Relaxed crystal structures

Zn2Ru2O5 (Cmc21), relaxed in r2SCAN:
{"group": "Cmc2_1", "cell": {"a": 3.033, "b": 5.817, "c": 22.063}, "sites": [["Zn", "4a", 0, 0.106, 0], ["Zn", "4a", 0, 0.1058, 0.252], ["Ru", "4a", 0, 0.0062, 0.3792], ["Ru", "4a", 0, 0.4171, 0.1262], ["O", "4a", 0, 0.2664, 0.6477], ["O", "4a", 0, 0.3152, 0.837], ["O", "4a", 0, 0.3248, 0.4254], ["O", "4a", 0, 0.4204, 0.033], ["O", "4a", 0, 0.4207, 0.2263]]}

Zn2Ru2O5 (C2/m), relaxed in r2SCAN:
{"group": "C2/m", "cell": {"a": 9.486, "b": 3.07, "c": 7.881, "beta": 122.6}, "sites": [["Ru", "4i", 0.6023, 0, 0.901], ["Zn", "4i", 0.7554, 0, 0.6596], ["O", "2a", 0, 0, 0], ["O", "4i", 0.1864, 0, 0.8052], ["O", "4i", 0.385, 0, 0.6413]]}

Zn2Ru2O5 (P-1), relaxed in r2SCAN:
{"group": "P-1", "cell": {"a": 4.844, "b": 3.178, "c": 7.988, "alpha": 82.26, "beta": 121.31, "gamma": 81.34}, "sites": [["Ru", "2i", 0.2093, 0.4383, 0.9097], ["Zn", "2i", 0.5211, 0.1868, 0.658], ["O", "1a", 0, 0, 0], ["O", "2i", 0.3609, 0.9277, 0.8214], ["O", "2i", 0.7569, 0.635, 0.6482]]}

Zn2Ru2O5 (P1), relaxed in r2SCAN:
{"group": "P1", "cell": {"a": 5.54, "b": 5.569, "c": 28.368, "alpha": 90.61, "beta": 91.12, "gamma": 110.98}, "sites": [["Zn", "1a", 0, 0, 0], ["Zn", "1a", 0.0003, 0.4586, 0.8232], ["Zn", "1a", 0.0062, 0.9644, 0.8814], ["Zn", "1a", 0.018, 0.467, 0.9357], ["Zn", "1a", 0.466, 0.9384, 0.5971], ["Zn", "1a", 0.4741, 0.4434, 0.6506], ["Zn", "1a", 0.4833, 0.9482, 0.7104], ["Zn", "1a", 0.4906, 0.4548, 0.766], ["Zn", "1a", 0.4992, 0.9599, 0.8238], ["Zn", "1a", 0.5087, 0.4668, 0.881], ["Zn", "1a", 0.5095, 0.5091, 0.9992], ["Zn", "1a", 0.5125, 0.9735, 0.9373], ["Zn", "1a", 0.966, 0.4383, 0.597], ["Zn", "1a", 0.9741, 0.9433, 0.6507], ["Zn", "1a", 0.9835, 0.4479, 0.7102], ["Zn", "1a", 0.9903, 0.9546, 0.7662], ["Ru", "1a", 0.0105, 0.5412, 0.0539], ["Ru", "1a", 0.0123, 0.9328, 0.0892], ["Ru", "1a", 0.3824, 0.9026, 0.1382], ["Ru", "1a", 0.3935, 0.4189, 0.2182], ["Ru", "1a", 0.4056, 0.9225, 0.2958], ["Ru", "1a", 0.4141, 0.4286, 0.3733], ["Ru", "1a", 0.4238, 0.9385, 0.4512], ["Ru", "1a", 0.4431, 0.4444, 0.5293], ["Ru", "1a", 0.4885, 0.054, 0.0563], ["Ru", "1a", 0.5497, 0.4711, 0.0888], ["Ru", "1a", 0.8917, 0.3998, 0.1382], ["Ru", "1a", 0.8926, 0.9184, 0.2187], ["Ru", "1a", 0.9057, 0.4225, 0.2958], ["Ru", "1a", 0.914, 0.9286, 0.3734], ["Ru", "1a", 0.9238, 0.4384, 0.4512], ["Ru", "1a", 0.9431, 0.9444, 0.5293], ["O", "1a", 0.0247, 0.7748, 0.1623], ["O", "1a", 0.0379, 0.2599, 0.19], ["O", "1a", 0.0655, 0.2734, 0.3434], ["O", "1a", 0.0647, 0.7736, 0.3257], ["O", "1a", 0.0777, 0.7955, 0.4793], ["O", "1a", 0.0818, 0.3024, 0.5032], ["O", "1a", 0.24, 0.542, 0.1093], ["O", "1a", 0.2469, 0.5698, 0.2661], ["O", "1a", 0.2478, 0.0693, 0.2469], ["O", "1a", 0.2682, 0.0877, 0.4032], ["O", "1a", 0.2712, 0.5893, 0.422], ["O", "1a", 0.3003, 0.0953, 0.5547], ["O", "1a", 0.34, 0.5654, 0.593], ["O", "1a", 0.3526, 0.0679, 0.6546], ["O", "1a", 0.3626, 0.5708, 0.7087], ["O", "1a", 0.3698, 0.0777, 0.7673], ["O", "1a", 0.3797, 0.5825, 0.8238], ["O", "1a", 0.3852, 0.0898, 0.8806], ["O", "1a", 0.3886, 0.1132, 0.991], ["O", "1a", 0.3967, 0.5973, 0.9384], ["O", "1a", 0.5266, 0.2814, 0.1607], ["O", "1a", 0.5388, 0.7658, 0.1899], ["O", "1a", 0.5648, 0.2735, 0.3259], ["O", "1a", 0.5654, 0.7731, 0.3434], ["O", "1a", 0.5777, 0.2953, 0.4793], ["O", "1a", 0.5815, 0.8019, 0.5032], ["O", "1a", 0.7287, 0.0441, 0.1089], ["O", "1a", 0.7464, 0.5678, 0.2469], ["O", "1a", 0.7471, 0.0698, 0.2664], ["O", "1a", 0.7682, 0.5878, 0.4033], ["O", "1a", 0.7713, 0.0894, 0.4221], ["O", "1a", 0.7997, 0.5947, 0.5547], ["O", "1a", 0.8401, 0.0652, 0.593], ["O", "1a", 0.8525, 0.5678, 0.6545], ["O", "1a", 0.8625, 0.0705, 0.7088], ["O", "1a", 0.87, 0.5774, 0.767], ["O", "1a", 0.8787, 0.0814, 0.8241], ["O", "1a", 0.8871, 0.5878, 0.8801], ["O", "1a", 0.8916, 0.0914, 0.9389], ["O", "1a", 0.8979, 0.6021, 0.9901]]}

Zn2Ru2O5 (P1), relaxed in r2SCAN:
{"group": "P1", "cell": {"a": 4.59, "b": 3.133, "c": 42.593, "alpha": 87.32, "beta": 90.26, "gamma": 90.25}, "sites": [["Ru", "1a", 0, 0, 0], ["O", "1a", 0.7566, 0.4898, 0.0158], ["O", "1a", 0.2288, 0.52, 0.9841], ["Ru", "1a", 0.4717, 0.4616, 0.0547], ["O", "1a", 0.2747, 0.9729, 0.0352], ["O", "1a", 0.6837, 0.951, 0.0731], ["Ru", "1a", 0.9844, 0.9289, 0.1058], ["O", "1a", 0.1803, 0.442, 0.0861], ["O", "1a", 0.7895, 0.4151, 0.1261], ["Ru", "1a", 0.4847, 0.3956, 0.1577], ["O", "1a", 0.2901, 0.9078, 0.1374], ["O", "1a", 0.6781, 0.8834, 0.1783], ["Ru", "1a", 0.987, 0.863, 0.2095], ["O", "1a", 0.1785, 0.3768, 0.1889], ["O", "1a", 0.7961, 0.3491, 0.2301], ["Ru", "1a", 0.4894, 0.3299, 0.2613], ["O", "1a", 0.2967, 0.8424, 0.2406], ["O", "1a", 0.6824, 0.8176, 0.2818], ["Ru", "1a", 0.9906, 0.7971, 0.3131], ["O", "1a", 0.1832, 0.3108, 0.2926], ["O", "1a", 0.7957, 0.2837, 0.3331], ["Ru", "1a", 0.496, 0.2641, 0.3649], ["O", "1a", 0.2963, 0.776, 0.3451], ["O", "1a", 0.7029, 0.753, 0.3837], ["Ru", "1a", 0.9841, 0.7314, 0.4167], ["O", "1a", 0.2056, 0.2436, 0.3991], ["O", "1a", 0.7801, 0.2192, 0.4341], ["O", "1a", 0.2122, 0.705, 0.4592], ["Zn", "1a", 0.4602, 0.2048, 0.4622], ["O", "1a", 0.7056, 0.1795, 0.5005], ["Zn", "1a", 0.9603, 0.6829, 0.4976], ["O", "1a", 0.2012, 0.6571, 0.5364], ["Zn", "1a", 0.4589, 0.158, 0.5376], ["O", "1a", 0.7038, 0.1322, 0.5756], ["Zn", "1a", 0.9613, 0.6345, 0.5745], ["O", "1a", 0.2027, 0.6085, 0.613], ["Zn", "1a", 0.4606, 0.11, 0.6132], ["O", "1a", 0.7038, 0.0842, 0.6514], ["Zn", "1a", 0.9615, 0.5861, 0.6509], ["O", "1a", 0.2035, 0.5601, 0.6893], ["Zn", "1a", 0.4613, 0.0619, 0.6891], ["O", "1a", 0.7042, 0.0359, 0.7274], ["Zn", "1a", 0.962, 0.5377, 0.7272], ["O", "1a", 0.2038, 0.5117, 0.7656], ["Zn", "1a", 0.4614, 0.0137, 0.765], ["O", "1a", 0.7054, -0.0123, 0.8032], ["Zn", "1a", 0.9617, 0.4892, 0.8035], ["O", "1a", 0.208, 0.4628, 0.8417], ["Zn", "1a", 0.4626, -0.0346, 0.8408], ["O", "1a", 0.7211, 0.9334, 0.8767], ["Zn", "1a", 1.0069, 0.4383, 0.8815], ["Ru", "1a", 0.6962, 0.94, 0.9234], ["Ru", "1a", 0.1334, 0.3417, 0.9411], ["Ru", "1a", 0.6304, 0.4647, 0.9695]]}

Zn2Ru2O5 (Pmn21), relaxed in r2SCAN:
{"group": "Pmn2_1", "cell": {"a": 3.131, "b": 56.089, "c": 4.616}, "sites": [["Zn", "2a", 0, 0.4569, -0.0014], ["Zn", "2a", 0, 0.5144, -0.0013], ["Zn", "2a", 0, 0.572, -0.0011], ["Zn", "2a", 0, 0.2853, 1], ["Zn", "2a", 0, 0.3424, 0.9973], ["Zn", "2a", 0, 0.6879, 0.9992], ["Zn", "2a", 0, 0.3995, 0.9983], ["Zn", "2a", 0, 0.6298, 0.9993], ["Ru", "2a", 0, 0.0536, 0.0132], ["Ru", "2a", 0, 0.7491, 0.0247], ["Ru", "2a", 0, 0.1333, 0.0335], ["Ru", "2a", 0, 0.2117, 0.0378], ["Ru", "2a", 0, 0.8275, 0.0348], ["Ru", "2a", 0, 0.9054, 0.043], ["Ru", "2a", 0, 0.9944, 0.364], ["Ru", "2a", 0, 0.9697, 0.8759], ["O", "2a", 0, 0.6588, 0.2404], ["O", "2a", 0, 0.6008, 0.2412], ["O", "2a", 0, 0.3708, 0.2425], ["O", "2a", 0, 0.4857, 0.2417], ["O", "2a", 0, 0.5432, 0.2415], ["O", "2a", 0, 0.3141, 0.2448], ["O", "2a", 0, 0.4282, 0.2419], ["O", "2a", 0, 0.7171, 0.2525], ["O", "2a", 0, 0.9592, 0.2837], ["O", "2a", 0, 0.2639, 0.3209], ["O", "2a", 0, 0.1086, 0.3338], ["O", "2a", 0, 0.8034, 0.3379], ["O", "2a", 0, 0.1876, 0.3376], ["O", "2a", 0, 0.8817, 0.3373], ["O", "2a", 0, 0.1572, 0.7302], ["O", "2a", 0, 0.8515, 0.73], ["O", "2a", 0, 0.0797, 0.7368], ["O", "2a", 0, 0.7741, 0.7436], ["O", "2a", 0, 0.2374, 0.7461], ["O", "2a", 0, 0.9344, 0.7539]]}

Zn2Ru2O5 (C2/m), relaxed in r2SCAN:
{"group": "C2/m", "cell": {"a": 20.719, "b": 3.163, "c": 5.889, "beta": 93.84}, "sites": [["Zn", "4i", 0.0435, 0, 0.2534], ["Zn", "4i", 0.1938, 0, 0.1161], ["Ru", "4i", 0.196, 0, 0.5986], ["Ru", "4i", 0.4004, 0, 0.228], ["O", "4i", 0.0978, 0, 0.548], ["O", "4i", 0.1038, 0, 0.0052], ["O", "4i", 0.2933, 0, 0.156], ["O", "4i", 0.2968, 0, 0.6352], ["O", "4i", 0.4922, 0, 0.2449]]}

ZnRu2O4 (P41212), relaxed in r2SCAN:
{"group": "P4_12_12", "cell": {"a": 5.958, "c": 8.653}, "sites": [["Zn", "4a", 0.7444, 0.7444, 0], ["Ru", "8b", 0.9859, 0.2469, 0.8688], ["O", "8b", 0.4856, 0.2325, 0.1212], ["O", "8b", 0.2361, 0.0078, 0.8941]]}

Zn2Ru2O5 (Pca21), relaxed in r2SCAN:
{"group": "Pca2_1", "cell": {"a": 5.413, "b": 27.696, "c": 5.221}, "sites": [["Zn", "4a", 0.0566, 0.2092, 0.004], ["Zn", "4a", 0.0727, 0.8506, 0], ["Zn", "4a", 0.0766, 0.0892, 0.0001], ["Zn", "4a", 0.0778, 0.9701, 0.0007], ["Ru", "4a", -0.0037, 0.4082, 0.4413], ["Ru", "4a", 0.0044, 0.3287, 0.149], ["Ru", "4a", 0.0018, 0.5384, 0.5586], ["Ru", "4a", 0.0078, 0.724, 0.0263], ["O", "4a", 0.0789, 0.9704, 0.6233], ["O", "4a", 0.0803, 0.0895, 0.6228], ["O", "4a", 0.0848, 0.8517, 0.6235], ["O", "4a", 0.0981, 0.2076, 0.6268], ["O", "4a", 0.1452, 0.7396, 0.6687], ["O", "4a", 0.1475, 0.4759, 0.4268], ["O", "4a", 0.1607, 0.6563, 1.0025], ["O", "4a", 0.1611, 0.3936, 0.0906], ["O", "4a", 0.1845, 0.3012, 0.8418], ["O", "4a", 0.1855, 0.566, 0.2488]]}
